Relaxed structures from a DFT study of the (100) twin boundary in monoclinic ZrO2

They can include metastable forms and reference structures, such as a clean host or a free molecule. Learned potentials proposed many of the starting structures, and made any amorphous part.

One form of the boundary (64 O and 32 Zr atoms), relaxed in r2SCAN:
96
Lattice="5.2251 0 0 0 5.3304 0 0 0 40.6984" pbc="T T T"
O 3.881 0.075 0.256
O 3.957 2.74 0.256
Zr 2.393 1.359 1.138
Zr 0.22 4.024 1.138
O 0.872 0.466 2.191
O 1.741 3.132 2.191
O 3.484 1.357 2.892
O 4.354 4.022 2.892
Zr 5.005 0.465 3.945
Zr 2.833 3.13 3.945
O 1.269 1.748 4.829
O 1.344 4.413 4.829
O 3.957 1.899 5.338
O 3.881 4.564 5.338
Zr 2.393 0.516 6.222
Zr 0.22 3.181 6.222
O 1.737 2.286 7.281
O 0.876 4.951 7.281
O 3.497 0.518 7.967
O 4.341 3.184 7.967
Zr 2.829 2.25 9.034
Zr 5.009 4.915 9.034
O 1.296 0.941 9.912
O 1.316 3.606 9.912
O 3.909 0.941 10.437
O 3.929 3.606 10.437
Zr 0.216 2.25 11.315
Zr 2.397 4.915 11.315
O 0.884 0.518 12.382
O 1.729 3.184 12.382
O 4.35 2.286 13.068
O 3.488 4.951 13.068
Zr 5.005 0.516 14.128
Zr 2.832 3.181 14.128
O 1.344 1.899 15.011
O 1.268 4.564 15.011
O 3.881 1.748 15.52
O 3.957 4.413 15.52
Zr 2.392 0.465 16.404
Zr 0.22 3.13 16.404
O 0.871 1.357 17.457
O 1.741 4.022 17.457
O 3.484 0.466 18.158
O 4.353 3.132 18.158
Zr 5.005 1.359 19.211
Zr 2.833 4.024 19.211
O 1.268 0.075 20.093
O 1.345 2.74 20.093
O 3.881 2.59 20.605
O 3.957 5.255 20.605
Zr 2.393 1.306 21.487
Zr 0.22 3.972 21.487
O 0.872 2.199 22.54
O 1.741 4.864 22.54
O 3.484 1.309 23.242
O 4.354 3.974 23.242
Zr 5.005 2.201 24.295
Zr 2.833 4.866 24.295
O 1.269 0.917 25.178
O 1.344 3.583 25.178
O 3.957 0.767 25.687
O 3.881 3.432 25.687
Zr 2.393 2.149 26.571
Zr 0.22 4.814 26.571
O 1.737 0.379 27.63
O 0.876 3.044 27.63
O 3.497 2.147 28.316
O 4.341 4.812 28.316
Zr 2.829 0.416 29.383
Zr 5.009 3.081 29.383
O 1.296 1.724 30.261
O 1.316 4.389 30.261
O 3.909 1.724 30.787
O 3.929 4.389 30.787
Zr 0.216 0.416 31.664
Zr 2.397 3.081 31.664
O 0.884 2.147 32.732
O 1.729 4.812 32.732
O 4.35 0.379 33.417
O 3.488 3.044 33.417
Zr 5.005 2.149 34.477
Zr 2.832 4.814 34.477
O 1.344 0.767 35.36
O 1.268 3.432 35.36
O 3.881 0.917 35.869
O 3.957 3.583 35.869
Zr 2.392 2.201 36.753
Zr 0.22 4.866 36.753
O 0.871 1.309 37.806
O 1.741 3.974 37.806
O 3.484 2.199 38.507
O 4.353 4.864 38.507
Zr 5.005 1.306 39.561
Zr 2.833 3.972 39.561
O 1.268 2.59 40.442
O 1.345 5.255 40.442

The boundary's supercell (256 O and 128 Zr atoms), relaxed in r2SCAN:
384
Lattice="10.4503 5.3304 0 0 10.6609 0 0 0 40.6984" pbc="T T T"
O 3.957 2.741 0.256
O 3.881 5.407 0.256
O 9.106 5.406 0.256
O 3.957 8.072 0.256
O 9.182 8.072 0.256
O 3.881 10.737 0.256
O 9.106 10.737 0.256
O 9.182 13.402 0.256
Zr 2.392 1.359 1.138
Zr 0.221 4.023 1.137
Zr 5.446 4.024 1.138
Zr 2.392 6.689 1.137
Zr 7.618 6.689 1.138
Zr 0.22 9.354 1.138
Zr 5.446 9.354 1.138
Zr 7.617 12.019 1.139
O 0.875 0.463 2.192
O 1.738 3.129 2.193
O 0.875 5.794 2.192
O 6.1 5.794 2.193
O 1.738 8.459 2.192
O 6.963 8.459 2.192
O 6.1 11.124 2.192
O 6.963 13.79 2.192
O 4.351 4.024 2.89
O 3.487 6.689 2.891
O 8.712 6.689 2.89
O 4.351 9.354 2.891
O 9.576 9.355 2.89
O 3.487 12.019 2.891
O 8.712 12.019 2.89
O 9.576 14.685 2.89
Zr 2.833 3.129 3.945
Zr 5.004 5.795 3.945
Zr 10.23 5.795 3.946
Zr 2.833 8.46 3.945
Zr 8.058 8.46 3.945
Zr 5.004 11.125 3.945
Zr 10.23 11.125 3.945
Zr 8.058 13.79 3.945
O 1.269 1.746 4.829
O 1.344 4.412 4.829
O 6.569 4.412 4.829
O 1.269 7.077 4.829
O 6.494 7.077 4.83
O 1.344 9.742 4.829
O 6.569 9.742 4.829
O 6.494 12.407 4.829
O 3.881 4.564 5.337
O 3.956 7.229 5.338
O 9.181 7.229 5.337
O 3.882 9.894 5.338
O 9.107 9.894 5.338
O 3.956 12.559 5.337
O 9.181 12.559 5.337
O 9.107 15.224 5.337
Zr 0.22 3.18 6.221
Zr 5.445 3.18 6.221
Zr 2.393 5.845 6.221
Zr 7.618 5.845 6.222
Zr 0.22 8.51 6.222
Zr 5.445 8.51 6.221
Zr 2.392 11.176 6.222
Zr 7.618 11.176 6.221
O 1.733 2.281 7.283
O 0.879 4.947 7.283
O 6.105 4.947 7.283
O 1.733 7.612 7.283
O 6.959 7.612 7.283
O 0.879 10.277 7.283
O 6.104 10.277 7.283
O 6.959 12.942 7.283
O 4.338 3.185 7.965
O 3.5 5.85 7.965
O 8.725 5.85 7.965
O 4.338 8.515 7.965
O 9.563 8.515 7.965
O 3.5 11.181 7.965
O 8.725 11.181 7.965
O 9.563 13.846 7.965
Zr 2.829 2.248 9.034
Zr 5.009 4.913 9.034
Zr 2.829 7.578 9.034
Zr 8.054 7.578 9.034
Zr 5.009 10.243 9.034
Zr 10.234 10.244 9.034
Zr 8.054 12.909 9.034
Zr 10.234 15.574 9.034
O 1.296 0.939 9.912
O 1.316 3.604 9.912
O 6.541 3.604 9.912
O 1.297 6.269 9.912
O 6.522 6.269 9.912
O 1.316 8.934 9.912
O 6.541 8.934 9.912
O 6.522 11.6 9.912
O 3.929 3.605 10.437
O 3.909 6.27 10.437
O 9.134 6.27 10.437
O 3.929 8.935 10.437
O 9.154 8.935 10.437
O 3.909 11.6 10.437
O 9.134 11.6 10.437
O 9.154 14.265 10.437
Zr 0.216 2.247 11.315
Zr 2.396 4.913 11.315
Zr 7.621 4.913 11.315
Zr 0.216 7.578 11.315
Zr 5.441 7.578 11.315
Zr 2.396 10.243 11.315
Zr 7.622 10.243 11.315
Zr 5.442 12.908 11.315
O 0.886 0.519 12.383
O 1.727 3.183 12.383
O 0.886 5.849 12.383
O 6.111 5.849 12.384
O 1.727 8.514 12.383
O 6.952 8.514 12.384
O 6.111 11.179 12.383
O 6.952 13.845 12.384
O 4.349 2.284 13.067
O 3.489 4.949 13.067
O 8.715 4.949 13.067
O 4.348 7.614 13.067
O 9.574 7.614 13.067
O 3.49 10.279 13.067
O 8.714 10.28 13.067
O 9.573 12.945 13.067
Zr 2.833 3.18 14.127
Zr 5.005 5.845 14.127
Zr 10.23 5.845 14.128
Zr 2.832 8.51 14.128
Zr 8.058 8.51 14.127
Zr 5.005 11.175 14.127
Zr 10.23 11.176 14.128
Zr 8.057 13.841 14.127
O 1.344 1.897 15.012
O 1.268 4.563 15.012
O 6.494 4.562 15.012
O 1.344 7.228 15.011
O 6.569 7.228 15.012
O 1.269 9.893 15.012
O 6.494 9.893 15.012
O 6.569 12.558 15.012
O 3.956 4.411 15.52
O 3.881 7.077 15.52
O 9.107 7.077 15.52
O 3.956 9.742 15.52
O 9.181 9.742 15.519
O 3.882 12.407 15.52
O 9.107 12.407 15.519
O 9.181 15.072 15.519
Zr 0.22 3.129 16.404
Zr 5.446 3.129 16.404
Zr 2.392 5.794 16.404
Zr 7.617 5.794 16.404
Zr 0.22 8.459 16.404
Zr 5.446 8.459 16.404
Zr 2.392 11.125 16.404
Zr 7.617 11.125 16.404
O 0.875 1.359 17.459
O 1.737 4.025 17.459
O 6.963 4.025 17.459
O 0.875 6.69 17.459
O 6.101 6.69 17.459
O 1.738 9.355 17.459
O 6.963 9.355 17.459
O 6.1 12.02 17.459
O 4.35 3.128 18.156
O 3.488 5.793 18.156
O 8.713 5.793 18.156
O 4.35 8.459 18.156
O 9.575 8.458 18.156
O 3.487 11.124 18.157
O 8.713 11.124 18.156
O 9.575 13.789 18.156
Zr 2.833 4.024 19.211
Zr 5.005 6.689 19.212
Zr 10.23 6.689 19.211
Zr 2.833 9.354 19.211
Zr 8.058 9.354 19.212
Zr 5.005 12.019 19.212
Zr 10.23 12.019 19.211
Zr 8.058 14.685 19.212
O 1.344 2.74 20.094
O 1.268 5.406 20.094
O 6.494 5.406 20.093
O 1.344 8.071 20.094
O 6.569 8.071 20.093
O 1.268 10.736 20.094
O 6.494 10.736 20.093
O 6.569 13.402 20.093
O 3.881 2.59 20.605
O 3.957 5.255 20.605
O 9.182 5.255 20.605
O 3.881 7.92 20.605
O 9.106 7.92 20.605
O 3.957 10.586 20.605
O 9.182 10.586 20.605
O 9.106 13.251 20.604
Zr 2.393 1.307 21.487
Zr 0.22 3.972 21.487
Zr 5.445 3.972 21.487
Zr 2.392 6.637 21.487
Zr 7.617 6.637 21.487
Zr 0.22 9.303 21.487
Zr 5.445 9.303 21.487
Zr 7.618 11.968 21.487
O 0.875 2.202 22.542
O 1.737 4.868 22.542
O 6.963 4.867 22.541
O 0.875 7.533 22.542
O 6.1 7.533 22.542
O 1.737 10.198 22.542
O 6.962 10.198 22.542
O 6.1 12.863 22.542
O 4.35 3.971 23.239
O 3.487 6.636 23.24
O 8.713 6.636 23.239
O 4.35 9.301 23.239
O 9.575 9.301 23.24
O 3.488 11.967 23.239
O 8.713 11.967 23.239
O 9.575 14.632 23.239
Zr 2.833 4.867 24.295
Zr 8.058 4.866 24.295
Zr 5.004 7.532 24.295
Zr 10.23 7.532 24.294
Zr 2.833 10.197 24.294
Zr 8.058 10.197 24.295
Zr 5.005 12.863 24.295
Zr 10.23 12.863 24.295
O 1.269 0.919 25.179
O 1.343 3.584 25.179
O 6.569 3.584 25.179
O 1.269 6.249 25.179
O 6.494 6.249 25.179
O 1.343 8.915 25.179
O 6.569 8.914 25.179
O 6.494 11.58 25.179
O 3.881 3.433 25.686
O 3.957 6.098 25.687
O 9.182 6.098 25.687
O 3.881 8.764 25.687
O 9.106 8.763 25.687
O 3.957 11.429 25.687
O 9.182 11.429 25.686
O 9.106 14.094 25.687
Zr 2.393 2.15 26.571
Zr 0.22 4.816 26.57
Zr 5.445 4.816 26.571
Zr 2.393 7.481 26.571
Zr 7.618 7.481 26.57
Zr 0.22 10.146 26.571
Zr 5.445 10.146 26.571
Zr 7.618 12.811 26.571
O 0.877 3.047 27.632
O 1.736 5.711 27.632
O 6.961 5.712 27.632
O 0.877 8.377 27.631
O 6.102 8.377 27.631
O 1.736 11.042 27.631
O 6.961 11.042 27.631
O 6.102 13.708 27.631
O 3.498 2.147 28.315
O 4.339 4.812 28.315
O 3.498 7.477 28.315
O 8.724 7.477 28.315
O 4.34 10.143 28.315
O 9.564 10.142 28.315
O 8.723 12.808 28.315
O 9.565 15.473 28.315
Zr 5.009 3.083 29.384
Zr 2.829 5.748 29.384
Zr 8.054 5.748 29.383
Zr 5.009 8.413 29.384
Zr 10.234 8.414 29.383
Zr 2.829 11.079 29.384
Zr 8.054 11.079 29.384
Zr 10.234 13.744 29.384
O 1.296 1.726 30.261
O 1.316 4.391 30.262
O 6.541 4.391 30.262
O 1.296 7.057 30.262
O 6.521 7.056 30.262
O 1.316 9.722 30.261
O 6.541 9.722 30.261
O 6.521 12.387 30.262
O 3.929 4.392 30.786
O 3.909 7.057 30.786
O 9.134 7.057 30.786
O 3.929 9.722 30.786
O 9.154 9.722 30.786
O 3.909 12.388 30.786
O 9.134 12.387 30.786
O 9.154 15.053 30.787
Zr 0.216 0.418 31.664
Zr 2.396 3.083 31.665
Zr 0.216 5.748 31.665
Zr 5.441 5.748 31.665
Zr 2.396 8.413 31.665
Zr 7.621 8.413 31.664
Zr 5.441 11.078 31.665
Zr 7.621 13.744 31.664
O 0.887 2.145 32.734
O 1.725 4.811 32.734
O 6.95 4.811 32.734
O 0.887 7.476 32.734
O 6.113 7.476 32.734
O 1.725 10.141 32.733
O 6.95 10.141 32.734
O 6.112 12.806 32.734
O 3.492 3.049 33.416
O 4.346 5.714 33.415
O 9.571 5.715 33.415
O 3.492 8.379 33.415
O 8.717 8.38 33.415
O 4.346 11.045 33.415
O 9.571 11.045 33.416
O 8.717 13.71 33.416
Zr 2.833 4.816 34.477
Zr 8.058 4.816 34.477
Zr 5.005 7.481 34.477
Zr 10.23 7.481 34.477
Zr 2.833 10.146 34.477
Zr 8.058 10.146 34.478
Zr 5.005 12.811 34.477
Zr 10.23 12.811 34.477
O 1.344 0.767 35.361
O 1.269 3.432 35.361
O 6.494 3.432 35.361
O 1.343 6.097 35.361
O 6.569 6.097 35.361
O 1.269 8.763 35.361
O 6.494 8.762 35.361
O 6.569 11.428 35.361
O 3.956 3.584 35.869
O 3.881 6.249 35.869
O 9.106 6.249 35.869
O 3.957 8.914 35.869
O 9.181 8.915 35.869
O 3.881 11.58 35.869
O 9.106 11.58 35.869
O 9.182 14.245 35.869
Zr 2.392 2.201 36.753
Zr 0.221 4.866 36.753
Zr 5.446 4.866 36.753
Zr 2.392 7.531 36.754
Zr 7.617 7.531 36.753
Zr 0.22 10.197 36.753
Zr 5.446 10.197 36.754
Zr 7.617 12.862 36.753
O 0.874 1.307 37.808
O 1.739 3.972 37.808
O 6.963 3.972 37.808
O 0.875 6.636 37.808
O 6.099 6.637 37.808
O 1.738 9.302 37.808
O 6.963 9.302 37.808
O 6.1 11.967 37.808
O 3.487 2.202 38.506
O 4.35 4.867 38.506
O 3.487 7.532 38.506
O 8.712 7.532 38.506
O 4.35 10.197 38.506
O 9.576 10.197 38.506
O 8.713 12.863 38.506
O 9.576 15.528 38.506
Zr 2.833 3.972 39.56
Zr 5.005 6.637 39.561
Zr 10.23 6.637 39.56
Zr 2.833 9.303 39.561
Zr 8.058 9.303 39.561
Zr 5.005 11.968 39.561
Zr 10.23 11.968 39.561
Zr 8.058 14.633 39.561
O 1.268 2.589 40.443
O 1.344 5.254 40.443
O 6.569 5.254 40.443
O 1.269 7.92 40.442
O 6.494 7.92 40.442
O 1.344 10.585 40.442
O 6.569 10.585 40.442
O 6.494 13.25 40.442

The cleaved cell (64 O and 32 Zr atoms), relaxed in r2SCAN:
96
Lattice="5.2251 0 0 0 5.3304 0 0 0 53.6984" pbc="T T F"
O 4.235 1.241 6.922
O 3.604 3.906 6.922
Zr 2.984 2.325 7.964
Zr 4.855 4.99 7.964
O 1.362 1.035 8.734
O 1.252 3.7 8.734
O 3.888 0.868 9.407
O 3.952 3.533 9.407
Zr 0.264 2.262 10.184
Zr 2.35 4.927 10.184
O 0.869 0.496 11.234
O 1.745 3.161 11.234
O 4.374 2.279 11.953
O 3.465 4.945 11.953
Zr 4.992 0.501 12.998
Zr 2.847 3.166 12.998
O 1.351 1.881 13.875
O 1.263 4.546 13.875
O 3.883 1.73 14.393
O 3.956 4.395 14.393
Zr 2.389 0.447 15.269
Zr 0.225 3.112 15.269
O 0.87 1.339 16.322
O 1.744 4.005 16.322
O 3.482 0.453 17.025
O 4.357 3.118 17.025
Zr 5.004 1.344 18.078
Zr 2.835 4.009 18.078
O 1.268 0.06 18.959
O 1.346 2.725 18.959
O 3.881 2.575 19.472
O 3.958 5.241 19.472
Zr 2.392 1.292 20.353
Zr 0.222 3.957 20.353
O 0.871 2.184 21.406
O 1.743 4.849 21.406
O 3.484 1.296 22.108
O 4.356 3.961 22.108
Zr 5.005 2.188 23.161
Zr 2.834 4.853 23.161
O 1.269 0.904 24.045
O 1.345 3.57 24.045
O 3.958 0.754 24.553
O 3.882 3.419 24.553
Zr 2.393 2.137 25.438
Zr 0.221 4.802 25.438
O 1.736 0.369 26.499
O 0.878 3.035 26.499
O 3.499 2.134 27.182
O 4.34 4.8 27.182
Zr 2.83 0.406 28.251
Zr 5.009 3.071 28.251
O 1.298 1.715 29.129
O 1.316 4.38 29.129
O 3.91 1.716 29.654
O 3.929 4.381 29.654
Zr 0.217 0.407 30.532
Zr 2.397 3.072 30.532
O 0.885 2.138 31.6
O 1.729 4.803 31.6
O 4.35 0.371 32.284
O 3.489 3.036 32.284
Zr 5.005 2.14 33.345
Zr 2.834 4.805 33.345
O 1.345 0.758 34.229
O 1.269 3.424 34.229
O 3.881 0.908 34.737
O 3.958 3.573 34.737
Zr 2.391 2.192 35.621
Zr 0.223 4.858 35.621
O 0.869 1.302 36.674
O 1.745 3.967 36.674
O 3.483 2.189 37.376
O 4.356 4.854 37.376
Zr 5.001 1.297 38.429
Zr 2.838 3.962 38.429
O 1.271 2.58 39.305
O 1.343 5.245 39.305
O 3.875 0.066 39.824
O 3.964 2.731 39.824
Zr 2.379 1.351 40.701
Zr 0.235 4.017 40.701
O 0.852 0.466 41.745
O 1.762 3.131 41.745
O 3.481 1.347 42.465
O 4.358 4.012 42.465
Zr 4.963 0.448 43.515
Zr 2.877 3.113 43.515
O 1.275 1.72 44.292
O 1.339 4.385 44.292
O 3.975 1.887 44.965
O 3.864 4.552 44.965
Zr 2.243 0.513 45.735
Zr 0.371 3.178 45.735
O 1.622 2.093 46.776
O 0.992 4.758 46.776
